Relaxed structures from a DFT study of an O vacancy near the interface of orthorhombic Hf0.5Zr0.5O2(100) on amorphous SiO2

They can include metastable forms and reference structures, such as a clean host or a free molecule. Learned potentials proposed many of the starting structures, and made any amorphous part.

A periodic cell (Hf50O347Si74Zr50, charge -2), relaxed in HSE06:
521
Lattice="11.3553 11.343 0 -11.2586 11.343 0 0 0 25.8547" pbc="T T T"
O 0.682 1.229 0.049
O 2.963 6.064 0.088
O -1.593 7.948 0.053
O -0.071 10.153 0.117
O -4.578 12.655 0.13
O 2.955 17.284 0.137
O -0.091 21.64 0.073
O -6.314 7.619 0.218
O 5.004 7.683 0.229
O 7.321 8.887 0.242
O 6.814 12.412 0.215
O 0.388 6.725 0.293
O -4.045 8.905 0.285
O -8.847 10.791 0.293
O -1.979 13.188 0.318
O 9.388 13.256 0.272
O 0.437 18.147 0.325
O 2.477 10.905 0.378
O -6.244 15.528 0.38
O 4.957 15.461 0.391
Hf 1.213 4.917 0.91
Hf -7.72 9.184 0.944
Zr -2.163 15.479 0.904
Zr -2.176 4.154 0.966
Hf 3.591 9.262 1.019
Zr 2.425 13.131 0.96
Hf 1.137 16.307 0.963
Zr -4.653 10.875 1.195
Zr 0.038 19.965 1.22
Zr 4.647 5.851 1.314
Zr 0.004 8.48 1.283
Zr 6.825 10.68 1.315
Zr 4.695 17.142 1.319
Hf -3.114 7.42 1.401
Hf -0.865 11.882 1.438
Hf 10.492 11.965 1.444
Zr -8.637 12.751 1.371
Hf 5.952 14.115 1.369
Hf -3.013 18.777 1.388
Hf -5.574 14.076 1.483
O -2.628 10.765 1.784
O 8.783 10.778 1.769
O 4.267 12.961 1.783
O -0.35 15.067 1.835
O -0.377 3.819 1.893
O -4.734 6.189 1.869
O 1.911 8.485 1.859
O -4.65 17.664 1.878
O 1.931 19.855 1.881
O -5.986 10.041 2.435
O 5.256 10.057 2.377
O 0.93 12.409 2.447
O -3.654 14.693 2.375
O 2.05 14.718 2.448
O 7.693 14.674 2.448
O 1.977 3.217 2.477
O 2.97 5.465 2.473
O 0.797 1.073 2.555
O -2.448 5.615 2.606
O -7.165 7.893 2.641
O -1.466 7.936 2.579
O 3.197 16.916 2.632
O -2.363 16.973 2.579
O -1.362 19.291 2.561
O 4.167 7.799 2.661
O -0.335 10.203 2.714
O -4.706 12.36 2.734
O -0.246 21.567 2.708
O 6.493 12.346 2.77
O 7.472 8.783 2.939
O -8.376 11.132 2.888
O 0.744 17.53 2.927
O 0.628 6.351 2.954
O 5.302 15.42 2.983
O -5.983 15.703 2.955
O -1.568 1.688 3.1
O -3.827 8.571 3.059
O 2.981 10.781 3.051
O -1.481 12.988 3.098
Zr 0.209 2.867 3.634
Zr 2.388 7.275 3.6
Zr 4.594 11.849 3.614
Zr -6.584 11.937 3.555
Zr 0.276 14.181 3.592
Zr -4.176 16.507 3.602
Zr 2.459 18.673 3.607
Zr -4.267 5.135 3.654
Zr -2.13 9.706 3.701
Zr 9.25 9.717 3.726
Hf 3.461 3.885 3.849
Hf -1.055 6.341 4.033
Hf -5.679 8.61 3.97
Hf 5.637 8.583 3.952
Hf -10.09 10.926 4.025
Hf 1.214 10.874 3.981
Hf -3.312 13.202 4.001
Hf 7.966 13.178 4.031
Hf 3.451 15.425 4.014
Hf -0.961 17.656 4.012
O -5.516 6.529 4.484
O 5.905 6.588 4.517
O 1.272 8.801 4.503
O 3.558 13.35 4.475
O -0.91 15.602 4.518
O 1.32 20.168 4.49
O -0.984 4.29 4.553
O -3.209 11.139 4.567
O 8.118 11.14 4.551
O -7.818 13.266 4.579
O 5.069 10.349 5.013
O 0.55 12.627 5.021
O -3.95 14.942 5.03
O -1.682 19.452 5.045
O 0.472 1.299 5.081
O 2.779 5.812 5.053
O -1.748 8.112 5.078
O -6.265 10.357 5.05
O 7.325 14.924 5.07
O 2.795 17.164 5.107
O 1.66 3.562 5.222
O -2.874 5.848 5.24
O 1.717 14.897 5.234
O -2.761 17.189 5.227
O -7.381 8.087 5.262
O 3.966 8.084 5.268
O -0.6 10.381 5.28
O -5.061 12.673 5.332
O -0.549 21.735 5.283
O 6.235 12.652 5.362
O 0.184 6.552 5.723
O -4.355 8.848 5.693
O 6.992 8.861 5.652
O -8.884 11.068 5.737
O 2.474 11.104 5.714
O -6.576 15.579 5.665
O 4.718 15.615 5.714
O 0.245 17.898 5.706
O -2.08 13.396 5.751
O 9.208 13.398 5.765
Zr 4.567 6.304 6.214
Zr -2.206 4.104 6.301
Zr 0.069 8.64 6.253
Zr -4.475 10.915 6.28
Zr 6.85 10.901 6.278
Zr 2.344 13.144 6.274
Zr -8.962 13.166 6.298
Zr -2.159 15.441 6.284
Zr 4.616 17.695 6.269
Zr 0.124 19.985 6.26
Hf 1.373 5.14 6.605
Hf -3.198 7.453 6.596
Hf -7.659 9.698 6.603
Hf 3.645 9.678 6.596
Hf -0.912 11.98 6.593
Hf 10.398 11.999 6.623
Hf -5.42 14.243 6.646
Hf 1.403 16.487 6.646
Hf -3.154 18.782 6.573
Hf 5.894 14.241 6.665
O -4.896 6.264 7.124
O 1.913 8.592 7.135
O -4.847 17.598 7.116
O 1.961 19.912 7.133
O -0.368 4.004 7.179
O -2.649 10.862 7.196
O 8.662 10.869 7.195
O -7.131 13.118 7.228
O 4.167 13.119 7.197
O -0.323 15.355 7.173
O 0.803 1.145 7.628
O -1.42 7.98 7.648
O 5.394 10.255 7.639
O 0.852 12.495 7.58
O -1.379 19.318 7.628
O 3.134 5.677 7.656
O -5.91 10.258 7.673
O -3.647 14.8 7.707
O 7.661 14.803 7.73
O 3.179 17.02 7.684
O -2.54 5.712 7.848
O -0.283 10.234 7.825
O -2.496 17.052 7.841
O -0.236 21.572 7.829
O 1.979 3.414 7.941
O -7.045 8.003 7.872
O 4.255 8.006 7.878
O 2.025 14.754 7.939
O -4.745 12.521 7.988
O 6.554 12.529 7.995
O 0.757 6.288 8.33
O -3.791 8.59 8.341
O 7.51 8.593 8.318
O 0.798 17.636 8.334
O -1.547 1.791 8.431
O -8.247 10.847 8.376
O 3.063 10.851 8.364
O -1.497 13.127 8.423
O -6.025 15.343 8.412
O 5.285 15.338 8.423
Zr 0.173 2.906 8.945
Zr -4.371 5.246 8.907
Zr 2.49 7.44 8.854
Zr -2.087 9.758 8.877
Zr 9.212 9.754 8.876
Zr 4.777 11.998 8.947
Zr 0.216 14.243 8.935
Zr -4.328 16.588 8.894
Zr 2.54 18.794 8.865
Zr -6.525 12 8.959
Hf 1.214 10.838 9.128
Hf -10.099 10.854 9.14
Hf -1.091 6.442 9.168
Hf -1.057 17.783 9.165
Hf 3.42 4.055 9.338
Hf -5.613 8.732 9.287
Hf 5.692 8.725 9.273
Hf -3.335 13.293 9.339
Hf 3.464 15.402 9.34
Hf 7.968 13.295 9.35
O -5.604 6.639 9.694
O 5.703 6.638 9.69
O 1.219 8.789 9.655
O 1.266 20.139 9.653
O -0.986 4.382 9.835
O -0.945 15.723 9.822
O -2.997 11.306 9.993
O 8.302 11.304 9.979
O -7.724 13.335 10.011
O 3.589 13.335 9.995
O 0.627 1.24 10.123
O 0.703 12.578 10.084
O 2.739 5.845 10.243
O -1.701 8.179 10.232
O 5.176 10.492 10.232
O 2.782 17.193 10.25
O -1.656 19.52 10.224
O -6.148 10.49 10.26
O -2.89 5.996 10.399
O -0.59 10.404 10.357
O -3.958 15.072 10.403
O 7.35 15.077 10.416
O -2.847 17.341 10.396
O -0.548 21.743 10.36
O 1.604 3.566 10.636
O -7.416 8.223 10.557
O 3.894 8.226 10.562
O -5.063 12.821 10.638
O 6.246 12.824 10.642
O 1.652 14.909 10.623
O 7.026 8.984 10.939
O 0.017 6.581 11.005
O -4.287 8.987 10.951
O -6.596 15.671 11.049
O 4.708 15.67 11.05
O 0.061 17.926 10.999
O -2.149 2.24 11.146
O -9.039 10.873 11.124
O 2.273 10.865 11.116
O -2.1 13.585 11.14
Zr 4.46 6.429 11.438
Zr 0.127 8.693 11.431
Zr 4.51 17.768 11.442
Zr 0.176 20.033 11.43
Zr -2.261 4.302 11.488
Zr -9.089 12.918 11.516
Zr 2.225 12.911 11.497
Zr -2.218 15.647 11.479
Zr -4.576 10.991 11.684
Zr 6.743 10.989 11.671
Hf -1.3 11.776 11.653
Hf 10.029 11.782 11.659
Hf 1.228 5.288 11.846
Hf -3.073 7.582 11.823
Hf 1.279 16.634 11.834
Hf -3.026 18.928 11.822
Hf -5.356 14.414 12.101
Hf 5.957 14.414 12.102
O -4.917 6.392 12.156
O 6.388 6.406 12.152
O 1.806 8.274 12.3
Hf -7.959 9.525 12.297
Hf 3.345 9.522 12.302
O 1.859 19.615 12.291
O -0.444 4.014 12.531
O -0.393 15.363 12.501
O 0.262 1.508 12.617
O -2.866 11.159 12.608
O 8.454 11.153 12.594
O 0.311 12.85 12.578
O 2.996 5.849 12.822
O 3.048 17.185 12.823
O -1.413 8.204 12.873
O -0.36 10.36 12.935
O -1.366 19.553 12.875
O -0.294 21.7 12.938
O -2.52 5.831 12.987
O -7.812 12.364 12.986
O 3.507 12.365 12.966
O -2.477 17.174 12.984
O -6.154 10.421 13.085
O 5.157 10.419 13.066
O -5.198 12.639 13.141
O 6.123 12.636 13.139
O -6.681 7.754 13.184
O 4.62 7.76 13.185
O -3.81 15.181 13.222
O 7.507 15.176 13.23
O 1.89 3.296 13.291
O 1.944 14.634 13.26
Si 0.278 2.892 13.424
Si 0.33 14.234 13.383
O -4.012 8.306 13.526
O 7.294 8.314 13.525
Si -5.19 7.256 13.566
Si 6.112 7.267 13.564
O -6.727 14.79 13.578
O 4.584 14.789 13.574
O 0.799 5.872 13.774
Si -6.487 11.873 13.786
Si 4.829 11.87 13.77
O 0.845 17.213 13.763
Si -0.979 9.302 14.006
Si -0.918 20.645 14.009
Si -3.479 5.176 14.139
Si -3.444 16.525 14.133
O -8.591 9.875 14.179
O 2.713 9.886 14.181
Si 2.274 6.155 14.314
Si 2.319 17.485 14.31
Si 3.168 3.537 14.39
Si 3.212 14.87 14.372
O -4.797 6.047 14.619
O -4.762 17.396 14.61
O 0.299 8.766 14.82
O -0.209 14.039 14.842
O 0.357 20.095 14.819
O -0.261 2.687 14.886
O -2.118 9.591 15.119
O 9.218 9.608 15.134
O 2.901 4.924 15.166
O 2.515 7.47 15.197
Si 1.87 8.963 15.181
O 2.934 16.247 15.161
O 2.572 18.797 15.194
Si 1.928 20.29 15.177
O -6.518 12.016 15.417
O 4.793 12.008 15.401
O -2.59 4.985 15.476
O -8.377 13.741 15.51
O 2.92 13.718 15.477
O -2.569 16.339 15.478
O -10.882 11.648 16.013
O 0.414 11.647 15.959
Si -0.228 1.78 16.219
Si -0.167 13.13 16.17
Si -7.152 13.172 16.391
Si 4.148 13.165 16.363
O -1.777 7.344 16.459
O 5.134 14.457 16.544
O -1.729 18.695 16.465
Si -2.094 8.932 16.611
O 9.58 12.928 16.639
O -1.714 12.955 16.583
O -6.154 14.45 16.585
Si -2.019 20.288 16.624
Si -1.886 5.757 16.725
O 1.774 9.581 16.701
Si -1.846 17.106 16.718
O 1.843 20.9 16.7
O -0.444 16.36 17.036
O -0.489 5.018 17.089
Si 0.525 10.514 17.139
Si 0.614 21.84 17.17
O 0.563 2.646 17.329
O 0.637 14.001 17.269
O -3.519 9.118 17.414
O 7.816 9.149 17.418
O -0.869 9.688 17.369
O -3.729 14.339 17.421
O 7.555 14.366 17.395
O -0.788 21.025 17.402
Si -5.193 14.845 17.82
Si 6.087 14.88 17.775
O -7.594 12.733 17.897
O 3.708 12.729 17.87
Si -2.477 13.476 17.899
Si 8.786 13.495 17.92
O -2.69 5.535 18.089
Si -0.127 15.164 18.095
O 6.132 16.462 18.147
O -2.622 16.87 18.099
Si -0.193 3.817 18.152
O -5.151 16.422 18.205
O -10.436 11.324 18.533
O 0.746 11.391 18.492
O -1.538 3.099 18.742
O -2.97 12.192 18.718
O -1.445 14.428 18.716
O 8.223 12.252 18.765
Si -4.228 8.868 18.877
Si 7.148 8.891 18.897
Si -3.977 5.771 18.993
Si -3.902 17.107 19.018
O -5.673 13.984 19.098
O 5.583 14.057 19.066
O -5.843 8.973 19.159
O 5.551 9.088 19.219
O -3.97 7.34 19.285
O 7.335 7.342 19.253
Si 4.268 13.165 19.349
O 0.775 15.692 19.296
O 0.708 4.307 19.371
Si -7.004 13.114 19.381
O 1.506 6.79 19.742
O 1.367 18.249 19.691
O 0.796 9.304 19.832
O -3.557 9.917 19.899
O 7.943 9.876 19.903
Si 0.362 10.838 19.965
Si -2.732 11.291 20.028
Si 0.444 22.303 20.036
Si 8.579 11.348 20.051
O -6.616 11.754 20.133
O 0.679 20.726 20.114
O -1.202 10.923 20.234
O 10.155 11.266 20.232
O 4.698 11.848 20.152
O -3.856 5.012 20.401
O 3.315 13.986 20.387
O -3.75 16.383 20.444
Si 1.252 16.778 20.358
Si 1.225 5.361 20.455
O -8.168 8.683 20.456
O 3.208 8.662 20.519
O -7.896 13.917 20.479
Si 1.664 8.181 20.552
Si -6.561 8.718 20.613
Si 1.647 19.562 20.6
Si 4.81 8.788 20.655
O 2.718 16.432 20.909
O 2.597 4.911 21.134
O 1.07 11.641 21.155
O -10.134 11.785 21.172
O -6.144 15.687 21.233
O 8.011 12.089 21.34
O -3.183 12.166 21.279
O 5.137 15.613 21.281
O -6.059 7.368 21.356
O 5.379 7.451 21.36
Si 3.603 15.211 21.447
Si 3.649 3.787 21.558
O 0.256 16.854 21.637
O 0.166 5.572 21.66
O -6.125 9.853 21.682
O 5.165 9.951 21.728
Si -6.526 11.404 21.719
Si 4.734 11.496 21.739
Si -4.63 15.912 21.716
Si 6.657 15.893 21.695
O 0.968 8.019 22.01
O 1.16 19.252 22.112
O -3.992 14.53 22.227
O 7.348 14.542 22.215
O 3.309 11.681 22.413
Si -3.964 12.938 22.428
O -7.913 11.565 22.485
O -5.462 12.342 22.477
O 5.765 12.444 22.541
Si 7.291 12.958 22.456
Si -9.468 11.923 22.633
Si 1.732 11.892 22.598
O -4.74 5.704 22.829
Si 0.441 6.692 22.813
Si 0.532 17.93 22.828
Si -5.777 6.948 22.901
Si 5.581 6.998 22.905
O -4.68 17.063 22.855
O 3.334 14.968 23.024
O -7.659 14.818 23.145
O 1.409 13.378 23.155
O 1.606 2.028 23.298
O 4.17 6.696 23.6
O 4.202 17.92 23.642
O -0.894 6.788 23.703
O 1.218 10.831 23.712
O -10.123 10.891 23.704
O -0.81 18.114 23.688
O 1.677 6.348 23.763
O -5.073 8.142 23.759
O 6.278 8.192 23.767
O -3.163 12.651 23.799
O 8.112 12.716 23.826
O 1.705 17.471 23.821
Si 2.494 14.135 24.142
Si 2.638 2.827 24.318
Si 2.905 6.985 24.605
Si 2.923 18.182 24.629
O 3.325 13.049 24.974
O 2.766 8.516 25.094
O 2.77 19.715 25.096
Si -5.372 8.652 25.248
Si 5.942 8.696 25.249
Si -3.3 13.345 25.241
O 1.822 3.815 25.285
Si -1.106 6.417 25.291
Si 1.137 11.012 25.306
Si -10.192 11.125 25.291
Si 7.988 13.256 25.32
O -3.507 14.917 25.338
Si -1.022 17.821 25.29
O -7.857 13.223 25.388
O -0.676 4.778 25.522
O -6.116 10.067 25.545
O 1.864 14.871 25.496
O -0.552 16.176 25.536
O 5.273 10.124 25.613
O 7.491 14.75 25.666
O -2.687 5.908 25.84
O 0.607 12.479 25.788
O -2.57 17.312 25.839
O -1.513 19.375 25.851
